Relaxed crystal structures

Ag2SiS3 (Cc), relaxed in r2SCAN+rVV10:
{"group": "Cc", "cell": {"a": 6.231, "b": 12.368, "c": 6.29, "beta": 91.54}, "sites": [["Ag", "4a", -0.0879, 0.1275, -0.1412], ["Ag", "4a", 0, 0.268, 0.5], ["Si", "4a", 0.0071, 0.4265, -0.0193], ["S", "4a", 0.3403, 0.4316, -0.0207], ["S", "4a", 0.3907, 0.2197, 0.6042], ["S", "4a", 0.3556, 0.0568, 0.1638]]}

Au2SiS3 (Fmmm), relaxed in r2SCAN+rVV10:
{"group": "Fmmm", "cell": {"a": 16.114, "b": 12.32, "c": 6.859}, "sites": [["Au", "16k", 0.25, 0.1269, 0.25], ["Si", "8g", 0.0844, 0, 0], ["S", "8i", 0, 0, 0.24], ["S", "16o", 0.1544, 0.1469, 0]]}

Au2SiS3 (P-1), relaxed in r2SCAN+rVV10:
{"group": "P-1", "cell": {"a": 8.267, "b": 7.05, "c": 5.918, "alpha": 68.49, "beta": 83.2, "gamma": 68}, "sites": [["Au", "2i", 0.4226, 0.2544, -0.0344], ["Au", "1c", 0, 0.5, 0], ["Au", "1f", 0.5, 0, 0.5], ["Si", "2i", 0.1438, 0.039, -0.1231], ["S", "2i", 0.101, -0.0794, 0.2579], ["S", "2i", 0.1801, 0.3474, -0.2673], ["S", "2i", 0.3575, -0.2083, -0.2158]]}

Au2SiS3 (P-1), relaxed in r2SCAN:
{"group": "P-1", "cell": {"a": 8.26, "b": 7.194, "c": 6.272, "alpha": 70.2, "beta": 81.73, "gamma": 69.58}, "sites": [["Au", "2i", 0.4281, 0.2444, -0.0097], ["Au", "1c", 0, 0.5, 0], ["Au", "1f", 0.5, 0, 0.5], ["Si", "2i", 0.1469, 0.0386, -0.114], ["S", "2i", 0.0945, -0.0781, 0.241], ["S", "2i", 0.1957, 0.3322, -0.232], ["S", "2i", 0.3547, -0.1952, -0.2215]]}

Au2SiS3 (Cc), relaxed in r2SCAN+rVV10:
{"group": "Cc", "cell": {"a": 6.263, "b": 12.667, "c": 6.328, "beta": 92.78}, "sites": [["Au", "4a", -0.0879, 0.1631, -0.1412], ["Au", "4a", -0.0781, 0.3054, 0.5022], ["Si", "4a", 0.0436, 0.4257, 0.0381], ["S", "4a", 0.376, 0.4314, 0.0431], ["S", "4a", 0.389, 0.2152, 0.6297], ["S", "4a", 0.3839, 0.047, 0.2255]]}

Au2SiS3 (Cmce), relaxed in r2SCAN+rVV10:
{"group": "Cmce", "cell": {"a": 12.745, "b": 16.368, "c": 5.698}, "sites": [["Au", "8d", 0.1231, 0, 0], ["Au", "8e", 0.25, -0.1444, 0.25], ["Si", "8f", 0, -0.1929, 0.0629], ["S", "8f", 0, -0.1836, 0.4394], ["S", "16g", 0.1406, -0.138, -0.0739]]}

Au2SiS3 (P21/c), relaxed in r2SCAN+rVV10:
{"group": "P2_1/c", "cell": {"a": 10.156, "b": 5.696, "c": 12.737, "beta": 126.29}, "sites": [["Au", "4e", -0.0093, -0.004, 0.1183], ["Au", "4e", -0.2883, 0.2532, 0.1059], ["Si", "4e", -0.3858, 0.0628, -0.1922], ["S", "4e", -0.3677, 0.4394, -0.1822], ["S", "4e", -0.2871, -0.0745, -0.0017], ["S", "4e", -0.2645, -0.0727, -0.2721]]}

Au2SiS3 (C222), relaxed in r2SCAN+rVV10:
{"group": "C222", "cell": {"a": 17.924, "b": 4.708, "c": 6.766}, "sites": [["Au", "4i", 0, 0, -0.2069], ["Au", "4f", 0.1224, 0, 0.5], ["Si", "4e", 0.1804, 0, 0], ["S", "4k", 0.25, 0.25, -0.1913], ["S", "8l", 0.1135, -0.2482, -0.2049]]}

Au2SiS3 (P-1), relaxed in r2SCAN+rVV10:
{"group": "P-1", "cell": {"a": 9.36, "b": 6.887, "c": 5.788, "alpha": 65.08, "beta": 124.41, "gamma": 107.06}, "sites": [["Au", "2i", 0.296, 0.5796, 0.0592], ["Au", "1g", 0, 0.5, 0.5], ["Au", "1d", 0.5, 0, 0], ["Si", "2i", 0.1637, 0.0443, 0.027], ["S", "2i", 0.0793, 0.076, 0.2834], ["S", "2i", 0.2653, 0.3494, -0.1694], ["S", "2i", 0.3684, -0.1726, 0.2896]]}
